Relaxed crystal structures

LiCu3V4O12 (R3), relaxed in r2SCAN:
{"group": "R3", "cell": {"a": 4.916, "c": 28.016}, "sites": [["Li", "3a", 0, 0, 0.18], ["Cu", "3a", 0, 0, 0.3222], ["Cu", "3a", 0, 0, 0.6804], ["Cu", "3a", 0, 0, 0.8234], ["V", "3a", 0, 0, 0.0743], ["V", "3a", 0, 0, 0.4296], ["V", "3a", 0, 0, 0.5718], ["V", "3a", 0, 0, 0.929], ["O", "9b", 0.6726, 0.972, 0.1229], ["O", "9b", 0.6746, 0.9714, 0.6227], ["O", "9b", 0.3256, 0.0317, 0.8793], ["O", "9b", 0.3255, 0.0297, 0.3799]]}

Cu3Ge4TcO12 (R-3), relaxed in r2SCAN:
{"group": "R-3", "cell": {"a": 10.318, "c": 6.311}, "sites": [["Ge", "3a", 0, 0, 0], ["Tc", "3b", 0, 0, 0.5], ["Cu", "9e", 0.5, 0, 0], ["Ge", "9d", 0.5, 0, 0.5], ["O", "18f", 0.1689, 0.1453, 0.3198], ["O", "18f", 0.0398, 0.262, 0.0807]]}

Cu3Ge4ReO12 (R-3), relaxed in r2SCAN:
{"group": "R-3", "cell": {"a": 10.34, "c": 6.309}, "sites": [["Ge", "3a", 0, 0, 0], ["Re", "3b", 0, 0, 0.5], ["Cu", "9e", 0.5, 0, 0], ["Ge", "9d", 0.5, 0, 0.5], ["O", "18f", 0.1691, 0.1448, 0.3214], ["O", "18f", 0.0392, 0.261, 0.0801]]}
